Relaxed structures from a DFT study of these cases:
- an O vacancy with added F near the interface of amorphous Al2O3 on amorphous InGaZn4O7
- an O vacancy near the interface of amorphous Al2O3 on amorphous InGaZn4O7

They can include metastable forms and reference structures, such as a clean host or a free molecule. Learned potentials proposed many of the starting structures, and made any amorphous part.

A periodic cell (Al52FGa11In11O154Zn44, charge +1), relaxed in r2SCAN:
273
Lattice="11 0 0 0 11 0 0 0 25.5228" pbc="T T T"
Zn 3.508 4.525 0.018
Al 3.644 1.411 0.065
Zn 0.539 1.366 0.246
O 8.491 7.666 0.166
Al 10.683 4.595 0.354
In 7.369 5.697 0.422
Zn 5.075 8.68 0.439
Ga 6.654 0.528 0.535
Zn 2.185 7.089 0.452
Zn 10.468 7.889 0.468
F 5.47 4.258 0.579
O 7.021 9.752 0.613
O 3.201 8.921 0.801
Zn 8.599 2.369 1.434
O 2.972 5.673 1.439
O 6.006 7.147 1.38
O 3.992 1.935 1.717
O 10.397 1.613 1.828
O 7.727 4.078 2.034
O 6.884 1.412 2.141
O 10.846 4.497 2.135
O 0.886 7.641 2.066
In 7.745 8.386 2.131
Zn 4.467 6.509 2.414
In 5.705 3.209 2.494
Zn 1.335 5.732 2.612
O 8.885 6.739 2.736
Zn 2.36 8.953 2.674
Zn 10.736 10.945 2.819
O 9.515 9.452 2.908
O 1.679 10.745 2.963
Ga 3.057 0.996 3.059
Zn 0.331 2.807 3.183
O 4.806 4.898 3.431
Zn 10.466 7.75 3.532
In 8.948 4.874 3.644
O 3.787 7.919 3.622
O 6.927 9.543 3.642
Zn 6.328 0.56 3.837
O 2.164 2.475 3.8
O 4.405 10.998 3.802
O 5.483 2.469 4.477
O 1.897 5.488 4.479
Zn 5.25 8.951 4.476
Ga 8.654 10.015 4.58
O 10.181 3.383 4.695
O 10.294 0.185 4.8
In 3.347 3.882 4.78
O 0.904 8.39 4.818
Zn 5.694 5.779 4.929
Zn 2.584 7.317 5.083
O 9.941 6.273 5.186
O 7.669 0.422 5.34
O 7.531 5.016 5.254
Zn 0.976 10.325 5.338
O 6.362 7.404 5.618
Zn 4.345 0.598 5.679
In 0.343 4.811 5.81
O 8.943 8.644 5.772
Zn 9.445 1.579 5.914
Ga 8.143 6.871 5.934
O 2.486 0.282 6.157
In 6.478 3.259 6.217
O 4.64 4.648 6.17
O 5.037 9.786 6.22
In 10.757 7.924 6.613
O 1.855 3.591 6.662
O 3.284 7.732 6.823
Zn 6.66 10.802 6.911
O 5.447 1.466 7.075
Zn 1.566 1.651 7.054
O 8.234 2.47 7.144
Zn 5.403 8.183 7.285
O 0.801 9.536 7.378
Zn 2.927 9.63 7.351
O 0.621 6.169 7.478
O 10.744 1.495 7.588
O 8.757 6.923 7.76
Zn 4.716 5.113 8.049
O 6.293 4.045 8.243
Zn 2.395 6.814 8.234
O 6.769 9.6 8.418
Zn 9.739 2.873 8.544
Ga 2.006 3.854 8.532
Zn 4.269 1.188 8.587
O 5.613 6.768 8.562
Zn 0.085 10.838 8.617
Zn 7.021 2.333 8.79
O 2.605 2.137 8.893
Zn 7.334 5.643 8.873
O 3.882 10.305 8.925
Zn 10.271 5.736 8.963
O 3.135 5.136 9.163
In 8.365 8.52 9.192
O 8.826 4.479 9.339
O 0.423 3.998 9.419
O 9.556 10.152 9.679
O 5.72 1.387 9.947
O 2.376 7.747 9.859
O 8.59 2.046 10.066
Zn 5.717 10.229 10.073
O 1.195 10.979 10.235
O 10.442 7.166 10.26
O 7.544 7.074 10.446
Zn 5.539 7.287 10.416
In 2.87 9.619 10.686
Ga 8.592 0.377 10.813
In 2.163 1.708 10.976
Ga 8.445 3.684 11.095
Ga 1.09 7.279 11.052
Zn 3.48 5.117 11.233
O 6.624 3.912 11.34
O 4.786 8.854 11.262
O 7.227 10.321 11.315
Ga 5.437 2.48 11.385
Zn 0.428 4.403 11.373
Zn 10.822 10.008 11.398
O 3.734 3.194 11.55
Zn 8.999 6.95 11.747
O 3.49 0.323 11.822
O 9.625 4.941 11.834
O 1.71 5.782 12.041
O 4.951 6.141 11.955
O 1.206 8.826 12.044
O 9.797 0.425 12.187
O 0.746 2.668 12.165
O 9.404 8.644 12.665
Zn 6.489 5.309 12.761
O 8.463 2.637 12.869
Zn 4.747 7.842 12.986
Zn 7.753 9.584 13.017
O 5.654 1.62 13.121
Ga 10.195 1.991 13.129
Al 4.136 0.537 13.418
O 8.015 6.224 13.613
Zn 0.023 8.588 13.68
Zn 9.68 5.274 13.781
O 3.011 7.536 13.859
Zn 4.313 3.278 13.997
Al 2.001 6.08 13.994
Ga 7.122 2.423 14.1
Zn 1.588 2.675 14.136
O 6.344 8.3 14.126
O 2.726 4.437 14.207
O 0.217 6.666 14.212
O 3.22 1.668 14.309
O 6.195 4.072 14.322
O 4.239 9.983 14.329
O 0.215 1.241 14.413
O 10.517 3.713 14.384
O 7.213 10.622 14.603
O 1.242 9.615 14.841
Al 2.867 8.921 14.921
Al 7.599 7.306 14.966
Al 5.793 9.744 15.252
Al 0.368 10.99 15.548
O 7.79 1.883 15.759
O 9.07 7.811 15.85
Al 8.129 0.176 15.971
Al 5.894 4.76 16.039
O 4.375 5.719 15.969
O 1.83 6.029 15.967
Al 0.176 6.711 16.037
O 9.714 10.417 15.965
O 4.588 3.261 16.136
Al 10.745 3.761 16.101
Al 2.969 4.448 16.096
O 1.489 3.26 16.24
O 6.912 6.343 16.27
O 5.323 0.152 16.556
O 10.091 5.409 16.577
O 3.207 8.416 16.572
O 6.375 8.892 16.709
O 7.364 4.128 17.004
Al 9.741 8.961 16.974
O 0.902 0.518 17.06
Al 4.822 1.785 17.068
O 0.339 8.185 17.072
O 9.845 2.84 17.237
Al 3.509 6.514 17.354
Al 1.609 1.99 17.498
Al 7.954 2.51 17.523
Al 8.487 5.404 17.47
O 7.732 0.019 17.727
Al 6.425 7.466 17.805
Al 1.934 8.66 17.802
O 3.277 1.529 17.919
O 3.067 4.753 17.874
Al 6.07 10.249 17.981
O 6.141 2.324 18.2
O 5.047 6.512 18.402
O 7.777 6.607 18.613
O 2.444 7.214 18.611
O 9.442 9.383 18.682
O 2.205 10.032 18.833
O 1.085 2.942 18.897
O 8.772 1.896 19.108
Al 10.182 3.064 19.084
O 9.149 4.567 19.064
O 5.956 8.811 19.081
Al 8.926 0.126 19.245
Al 3.309 0.344 19.238
O 5.067 0.116 19.347
Al 2.48 4.186 19.388
Al 5.691 3.088 19.694
O 3.904 3.14 20.027
O 1.15 5.28 20.051
Al 8.214 5.627 20.113
Al 5.164 5.97 20.064
O 0.71 8.394 20.147
Al 9.986 8.45 20.067
O 6.429 4.685 20.241
O 10.66 0.232 20.253
Al 2.032 6.971 20.316
Al 1.169 10.129 20.408
O 3.542 5.656 20.608
O 9.374 6.914 20.566
Al 5.006 8.685 20.573
O 7.732 10.81 20.563
O 2.419 0.431 20.782
Al 6.085 0.363 20.88
O 10.543 3.016 20.944
O 3.276 8.399 20.973
O 5.852 2.091 21.133
O 5.822 7.178 21.203
Al 0.64 4.316 21.392
O 9.468 9.149 21.634
Al 10.752 1.402 21.666
O 5.292 9.994 21.695
Al 4.145 2.69 21.799
O 2.273 3.723 22.037
O 8.198 5.485 22.068
O 1.814 6.684 22.128
Al 8.998 7.364 22.238
Al 8.387 10.466 22.228
O 0.924 10.076 22.371
O 9.268 1.064 22.543
O 4.809 4.201 22.545
Al 3.313 5.407 22.472
Al 2.343 0.336 22.579
Al 6.542 4.593 22.681
Al 2.913 8.139 22.744
O 3.939 1.193 22.753
O 1.078 1.642 22.937
O 10.835 4.854 22.887
O 6.833 0.339 22.991
O 7.583 7.956 23.033
O 7.745 3.339 23.124
Al 5.889 7.335 23.109
O 4.158 6.919 23.16
Al 9.129 4.512 23.291
O 10.407 7.506 23.316
Al 10.618 9.328 23.433
Al 5.053 10.62 23.406
Al 7.92 1.648 23.535
O 3.237 9.894 23.499
Al 0.84 6.396 23.662
Al 1.72 3.262 23.785
O 8.947 9.929 23.913
O 2.292 5.115 24.033
O 6.436 5.802 23.991
O 5.732 8.91 24.145
O 1.909 7.911 24.243
Al 7.678 8.895 24.599
O 3.172 2.835 24.738
Al 2.111 9.635 25.038
O 5.056 0.454 25.101
O 0.461 3.203 25.102
O 9.079 4.689 25.066
O 0.283 9.574 25.135
O 7.96 1.577 25.268
O 0.333 6.153 25.412
O 2.179 0.412 25.474

A periodic cell (Al52FGa11In11O154Zn44, net moment 1 μB), relaxed in r2SCAN:
273
Lattice="11 0 0 0 11 0 0 0 25.5228" pbc="T T T"
Al 3.638 1.376 0.029
Zn 3.216 4.384 0.119
O 8.572 7.77 0.174
Zn 0.541 1.317 0.25
Al 10.684 4.57 0.342
Zn 5.081 8.638 0.398
Ga 6.638 0.503 0.523
Zn 2.204 7.065 0.461
Zn 10.519 7.915 0.453
O 6.998 9.73 0.592
In 7.614 5.84 0.654
O 3.2 8.882 0.797
Zn 8.594 2.314 1.446
O 6.007 7.189 1.419
O 2.991 5.637 1.456
O 3.976 1.934 1.684
O 10.392 1.552 1.837
O 7.641 3.991 2.024
O 6.871 1.344 2.149
O 10.839 4.466 2.126
O 0.881 7.615 2.087
In 7.747 8.445 2.141
Zn 4.499 6.502 2.428
In 5.686 3.119 2.507
O 8.687 6.568 2.52
Zn 1.316 5.701 2.62
Zn 2.383 8.934 2.674
Zn 10.728 10.899 2.834
Ga 3.05 0.977 3.047
O 9.541 9.352 2.978
O 1.678 10.712 2.978
Zn 0.31 2.775 3.18
O 4.826 4.846 3.384
In 8.899 4.811 3.638
Zn 10.506 7.694 3.557
O 3.795 7.897 3.629
O 6.958 9.543 3.693
O 2.157 2.46 3.773
O 4.41 10.976 3.768
Zn 6.347 0.52 3.858
O 5.452 2.424 4.51
O 1.899 5.488 4.476
Zn 5.244 8.947 4.479
Ga 8.676 10.007 4.642
O 10.164 3.366 4.701
O 10.3 0.167 4.809
In 3.332 3.864 4.786
O 0.938 8.402 4.842
Zn 5.707 5.764 4.897
O 9.916 6.329 5.026
Zn 2.6 7.303 5.098
O 7.535 5.009 5.277
Zn 1.025 10.347 5.31
O 7.683 0.425 5.372
Zn 4.37 0.644 5.648
O 6.362 7.402 5.596
In 0.318 4.832 5.784
Zn 9.448 1.596 5.915
Ga 8.141 6.872 5.938
O 8.937 8.662 5.87
O 2.516 0.318 6.135
O 4.647 4.661 6.146
In 6.472 3.257 6.233
O 5.025 9.802 6.216
O 1.854 3.606 6.65
In 10.788 7.982 6.624
O 3.301 7.735 6.833
Zn 6.651 10.806 6.932
Zn 1.56 1.663 7.036
O 5.459 1.466 7.1
O 8.232 2.482 7.157
Zn 5.408 8.18 7.275
Zn 2.968 9.656 7.327
O 0.591 6.197 7.44
O 0.847 9.578 7.385
O 10.743 1.504 7.586
O 8.733 6.866 7.757
Zn 4.7 5.125 8.028
Zn 2.383 6.821 8.227
O 6.265 4.039 8.257
O 6.758 9.58 8.419
Zn 9.731 2.886 8.54
Ga 1.997 3.858 8.522
Zn 4.26 1.202 8.593
O 5.606 6.766 8.56
Zn 0.087 10.856 8.621
Zn 7.013 2.331 8.798
O 2.59 2.142 8.895
Zn 7.316 5.632 8.872
Zn 10.252 5.737 8.942
O 3.885 10.316 8.932
O 3.123 5.144 9.155
In 8.37 8.504 9.169
O 0.414 4.021 9.409
O 8.811 4.477 9.356
O 9.55 10.148 9.669
O 2.36 7.749 9.855
O 5.712 1.388 9.959
O 8.587 2.045 10.071
Zn 5.709 10.229 10.073
O 10.432 7.166 10.246
O 1.183 10.984 10.248
O 7.536 7.081 10.445
Zn 5.535 7.29 10.413
In 2.858 9.622 10.679
Ga 8.585 0.371 10.806
In 2.158 1.713 10.978
Ga 1.078 7.277 11.049
Ga 8.439 3.686 11.102
Zn 3.471 5.121 11.226
O 4.772 8.853 11.259
O 7.216 10.326 11.316
Ga 5.426 2.485 11.392
O 6.618 3.912 11.353
Zn 0.417 4.41 11.366
Zn 10.807 9.998 11.396
O 3.724 3.199 11.544
Zn 8.991 6.951 11.743
O 3.483 0.324 11.821
O 9.618 4.949 11.842
O 1.701 5.785 12.045
O 4.942 6.144 11.953
O 1.199 8.822 12.043
O 9.786 0.422 12.185
O 0.731 2.674 12.157
O 9.405 8.648 12.654
Zn 6.48 5.315 12.764
O 8.462 2.646 12.878
Zn 4.734 7.847 12.982
Zn 7.747 9.578 13.012
O 5.644 1.623 13.128
Ga 10.19 1.987 13.121
Al 4.123 0.541 13.418
O 8.006 6.232 13.614
Zn 0.019 8.595 13.683
Zn 9.671 5.284 13.789
O 3.006 7.538 13.869
Zn 4.307 3.278 14.018
Al 1.997 6.081 14.003
Ga 7.115 2.43 14.102
Zn 1.576 2.695 14.135
O 6.338 8.314 14.107
O 2.724 4.441 14.215
O 0.214 6.677 14.22
O 3.201 1.673 14.3
O 6.185 4.078 14.323
O 4.228 9.988 14.328
O 0.209 1.252 14.411
O 10.531 3.732 14.384
O 7.213 10.625 14.597
O 1.24 9.627 14.837
Al 2.86 8.924 14.93
Al 7.575 7.312 14.967
Al 5.786 9.754 15.243
Al 0.368 0.003 15.549
O 7.793 1.887 15.754
O 9.041 7.828 15.844
Al 8.128 0.179 15.964
Al 5.891 4.774 16.042
O 4.355 5.711 15.993
O 1.821 6.019 15.975
Al 0.181 6.714 16.044
O 9.716 10.424 15.954
O 4.586 3.259 16.14
Al 10.753 3.776 16.102
Al 2.964 4.448 16.12
O 1.491 3.264 16.246
O 6.849 6.363 16.245
O 5.323 0.16 16.54
O 10.094 5.42 16.581
O 3.19 8.42 16.58
O 6.343 8.891 16.698
O 7.382 4.146 16.977
Al 9.73 8.967 16.965
O 0.898 0.533 17.061
Al 4.827 1.786 17.076
O 0.329 8.192 17.064
O 9.846 2.857 17.23
Al 3.509 6.505 17.388
Al 1.61 2.002 17.51
Al 7.952 2.528 17.512
Al 8.517 5.387 17.512
O 7.73 0.004 17.712
Al 6.419 7.46 17.8
Al 1.922 8.656 17.811
O 3.277 1.53 17.916
O 3.063 4.742 17.905
Al 6.068 10.241 17.964
O 6.154 2.32 18.19
O 5.019 6.561 18.432
O 7.776 6.606 18.583
O 2.42 7.207 18.618
O 9.468 9.417 18.669
O 2.202 10.033 18.833
O 1.086 2.944 18.91
O 8.774 1.895 19.085
Al 10.183 3.071 19.08
O 9.158 4.572 19.073
O 5.991 8.822 19.087
Al 8.926 0.132 19.224
Al 3.313 0.342 19.23
O 5.069 0.119 19.312
Al 2.495 4.19 19.446
Al 5.724 3.093 19.697
O 3.921 3.108 20.053
O 6.445 4.683 20.053
O 1.132 5.298 20.056
Al 8.182 5.612 20.144
Al 5.189 5.932 20.074
Al 9.991 8.483 20.061
O 0.719 8.404 20.154
O 10.665 0.241 20.253
Al 2.022 6.968 20.325
Al 1.172 10.137 20.411
O 9.35 6.963 20.481
O 3.56 5.59 20.62
Al 5.041 8.642 20.574
O 7.744 10.812 20.55
Al 6.087 0.342 20.834
O 2.439 0.423 20.782
O 10.518 3.022 20.927
O 3.308 8.343 20.981
O 5.862 2.058 21.128
O 5.852 7.152 21.202
Al 0.573 4.347 21.393
Al 10.736 1.419 21.649
O 9.488 9.164 21.641
O 5.298 9.989 21.663
Al 4.189 2.625 21.796
O 2.201 3.73 22.008
O 8.354 5.533 22.037
O 1.828 6.647 22.136
Al 9.02 7.283 22.201
Al 8.396 10.481 22.216
O 0.938 10.065 22.357
O 9.244 1.106 22.525
Al 3.277 5.339 22.48
Al 2.341 0.308 22.576
O 4.708 4.088 22.721
O 3.937 1.159 22.774
Al 2.967 8.069 22.754
O 1.058 1.615 22.917
O 10.806 4.782 22.945
O 6.839 0.316 23.007
Al 5.954 7.207 23.108
O 7.626 7.878 23.058
O 4.197 6.818 23.16
O 7.603 3.346 23.316
Al 9.003 4.545 23.307
O 10.437 7.485 23.281
Al 10.61 9.305 23.379
Al 5.07 10.568 23.387
O 3.253 9.847 23.484
Al 7.918 1.631 23.564
Al 1.628 3.236 23.729
Al 0.831 6.362 23.668
Al 6.088 4.189 23.796
O 8.952 9.938 23.889
O 2.237 5.074 24.042
O 5.745 8.863 24.102
O 1.945 7.862 24.245
O 6.458 5.821 24.258
Al 7.691 8.891 24.566
O 3.066 2.779 24.724
Al 2.125 9.594 25.012
O 5.049 0.415 25.085
O 0.443 3.157 25.122
O 9.082 4.706 25.095
O 0.3 9.551 25.086
O 8.005 1.488 25.291
F 5.633 3.551 25.374
O 0.344 6.141 25.433
O 2.185 0.362 25.468

A periodic cell (Al52FGa11In11O154Zn44, charge +1), relaxed in r2SCAN:
273
Lattice="11 0 0 0 11 0 0 0 25.5228" pbc="T T T"
Al 3.587 1.419 -0.001
Zn 3.507 4.451 0.033
O 8.536 7.76 0.194
Zn 0.543 1.356 0.26
Al 10.571 4.599 0.333
Zn 2.2 7.018 0.44
Zn 10.486 7.888 0.445
Zn 5.052 8.664 0.388
Ga 6.6 0.541 0.504
O 7.008 9.781 0.585
F 5.437 4.271 0.65
In 7.401 5.776 0.788
O 3.182 8.894 0.815
O 5.919 7.236 1.434
Zn 8.576 2.306 1.471
O 2.942 5.616 1.471
O 3.943 1.92 1.669
O 10.374 1.553 1.861
O 6.82 1.356 2.138
O 10.742 4.504 2.148
O 0.84 7.614 2.104
In 7.723 8.463 2.123
O 7.68 3.921 2.171
Zn 4.42 6.494 2.432
In 5.65 3.156 2.514
Zn 1.29 5.68 2.585
O 8.489 6.55 2.569
Zn 2.355 8.929 2.666
Zn 10.71 10.897 2.839
Ga 3.03 0.986 3.033
O 9.522 9.351 2.991
O 1.657 10.716 2.996
Zn 0.297 2.808 3.167
O 4.813 4.889 3.45
Zn 10.525 7.734 3.594
O 3.765 7.913 3.647
In 8.904 4.828 3.672
O 6.932 9.546 3.689
Zn 6.315 0.516 3.831
O 2.142 2.476 3.777
O 4.383 10.987 3.776
O 5.382 2.448 4.523
O 1.888 5.491 4.465
Zn 5.22 8.954 4.479
Ga 8.646 10.011 4.637
O 10.185 3.383 4.734
O 10.279 0.171 4.82
In 3.336 3.878 4.779
Zn 5.698 5.784 4.934
O 0.929 8.414 4.883
O 9.921 6.34 5.018
Zn 2.587 7.306 5.104
O 7.537 5.026 5.33
Zn 1.015 10.36 5.313
O 7.652 0.437 5.352
Zn 4.355 0.656 5.647
O 6.354 7.418 5.622
In 0.331 4.855 5.777
Zn 9.436 1.595 5.918
Ga 8.13 6.883 5.947
O 8.927 8.666 5.858
O 2.502 0.328 6.152
In 6.445 3.268 6.24
O 4.623 4.664 6.178
O 5.003 9.808 6.221
O 1.835 3.615 6.661
In 10.763 7.995 6.655
O 3.291 7.733 6.841
Zn 6.635 10.808 6.92
Zn 1.543 1.675 7.036
O 5.448 1.47 7.105
O 8.215 2.482 7.147
Zn 5.397 8.19 7.285
Zn 2.957 9.656 7.332
O 0.586 6.197 7.438
O 0.837 9.579 7.408
O 10.733 1.51 7.595
O 8.761 6.9 7.762
Zn 4.697 5.128 8.053
Zn 2.38 6.825 8.236
O 6.26 4.039 8.272
O 6.755 9.589 8.414
Zn 9.715 2.884 8.538
Ga 1.989 3.861 8.529
Zn 4.248 1.195 8.594
O 5.61 6.772 8.569
Zn 0.088 10.865 8.636
Zn 7.002 2.321 8.79
O 2.592 2.152 8.91
Zn 7.312 5.635 8.883
O 3.879 10.312 8.94
Zn 10.25 5.741 8.952
O 3.114 5.145 9.17
In 8.357 8.519 9.194
O 8.809 4.479 9.347
O 0.406 4.024 9.411
O 9.555 10.151 9.679
O 2.365 7.749 9.863
O 5.703 1.383 9.96
O 8.575 2.041 10.062
Zn 5.706 10.23 10.075
O 10.435 7.169 10.249
O 1.188 10.988 10.259
Zn 5.533 7.295 10.421
O 7.538 7.075 10.452
In 2.86 9.622 10.693
Ga 8.588 0.375 10.814
In 2.162 1.713 10.988
Ga 8.438 3.682 11.095
Ga 1.078 7.278 11.052
Zn 3.47 5.125 11.233
O 6.619 3.918 11.35
O 4.776 8.856 11.274
O 7.229 10.302 11.304
Ga 5.438 2.484 11.388
Zn 0.42 4.405 11.368
Zn 10.815 10.009 11.413
O 3.739 3.204 11.6
Zn 8.998 6.942 11.746
O 3.477 0.325 11.841
O 9.62 4.944 11.837
O 1.698 5.783 12.043
O 4.945 6.144 11.956
O 1.197 8.82 12.051
O 9.788 0.428 12.194
O 0.752 2.679 12.176
O 9.403 8.633 12.668
O 8.461 2.634 12.847
Zn 6.491 5.327 12.762
Zn 4.732 7.838 12.994
Zn 7.749 9.565 13.01
O 5.654 1.617 13.12
Ga 10.197 1.998 13.136
Al 4.146 0.516 13.43
O 8.019 6.219 13.632
Zn 0.021 8.569 13.688
Zn 9.679 5.264 13.787
Zn 4.296 3.289 13.944
O 3.001 7.518 13.873
Al 1.985 6.07 14
Ga 7.12 2.442 14.074
Zn 1.609 2.645 14.152
O 2.708 4.43 14.208
O 0.212 6.648 14.23
O 6.333 8.252 14.155
O 6.196 4.083 14.318
O 4.24 9.946 14.319
O 0.24 1.218 14.392
O 3.252 1.637 14.365
O 10.481 3.681 14.387
O 7.196 10.583 14.592
O 1.241 9.595 14.848
Al 2.863 8.901 14.939
Al 7.614 7.293 14.994
Al 5.791 9.693 15.26
Al 0.367 10.975 15.539
O 7.781 1.868 15.715
Al 8.126 0.163 15.935
O 9.101 7.793 15.863
O 9.708 10.402 15.933
Al 5.889 4.746 16.04
O 4.383 5.721 15.98
O 1.825 6.013 15.99
O 4.553 3.268 16.081
Al 10.717 3.741 16.102
Al 2.963 4.444 16.096
Al 0.164 6.7 16.062
O 1.471 3.25 16.226
O 6.958 6.321 16.318
O 5.291 0.085 16.528
O 10.068 5.389 16.577
O 3.21 8.405 16.591
O 6.428 8.883 16.728
Al 4.749 1.73 16.909
O 7.339 4.096 17.023
Al 9.763 8.966 16.97
O 0.87 0.497 17.065
O 0.354 8.181 17.096
O 9.818 2.799 17.224
Al 3.517 6.509 17.365
Al 1.586 1.974 17.48
Al 7.917 2.461 17.498
Al 8.444 5.395 17.473
O 7.729 0.062 17.7
Al 6.437 7.476 17.85
Al 1.95 8.664 17.847
O 3.264 1.506 17.856
O 3.09 4.721 17.889
Al 6.075 10.274 17.987
O 6.058 2.261 18.051
O 5.057 6.509 18.413
O 2.458 7.198 18.627
O 7.758 6.579 18.684
O 9.453 9.422 18.666
O 2.265 10.061 18.845
O 1.058 2.948 18.857
O 9.174 4.578 19.044
O 8.721 1.915 19.114
Al 10.161 3.055 19.069
O 5.946 8.84 19.085
Al 8.926 0.15 19.236
Al 3.334 0.399 19.256
O 5.099 0.197 19.379
Al 2.404 4.187 19.383
Al 5.466 2.913 19.517
O 3.753 2.954 20.024
O 1.118 5.301 20.07
Al 8.425 5.706 20.137
Al 5.167 5.921 20.06
O 0.78 8.457 20.122
Al 10.061 8.545 20.061
O 10.66 0.259 20.243
O 6.243 4.474 20.222
Al 2.059 6.971 20.336
Al 1.196 10.186 20.405
O 9.554 6.977 20.515
O 3.546 5.573 20.591
Al 5.053 8.63 20.598
O 7.753 10.773 20.551
O 2.409 0.486 20.793
Al 6.126 0.341 20.932
O 10.531 3.036 20.898
O 6.008 2.117 21.022
O 3.337 8.341 20.989
O 5.875 7.114 21.173
Al 0.551 4.36 21.424
O 9.534 9.177 21.643
Al 10.732 1.453 21.662
O 5.304 9.968 21.689
Al 3.681 2.689 21.833
Al 6.275 3.657 21.875
O 2.212 3.721 22.016
O 8.338 5.553 21.986
O 1.885 6.679 22.14
Al 9.086 7.338 22.205
Al 8.414 10.467 22.22
O 0.936 10.088 22.369
O 9.243 1.093 22.514
O 4.696 4.038 22.501
Al 3.343 5.383 22.485
Al 2.3 0.322 22.617
O 3.917 1.171 22.708
Al 2.998 8.079 22.772
O 6.821 0.371 22.933
O 1.039 1.663 22.929
O 7.654 7.967 22.981
O 7.493 3.305 23.067
O 0.105 4.753 23.051
Al 6.018 7.198 23.11
O 4.266 6.843 23.161
O 10.467 7.498 23.3
Al 10.628 9.322 23.412
Al 5.05 10.571 23.395
Al 7.934 1.661 23.541
O 3.258 9.858 23.498
Al 8.1 4.888 23.626
Al 0.863 6.341 23.665
Al 1.501 3.42 23.794
O 8.955 9.96 23.901
O 2.389 5.149 24.071
O 5.776 8.872 24.116
O 6.715 5.851 24.169
O 1.966 7.873 24.256
Al 7.698 8.896 24.579
O 3.023 2.817 24.686
Al 2.114 9.589 25.033
O 5.02 0.463 25.051
O 0.294 9.539 25.113
O 0.4 3.187 25.22
O 8.923 4.691 25.181
O 7.928 1.595 25.268
O 2.156 0.371 25.441
O 0.321 6.133 25.432
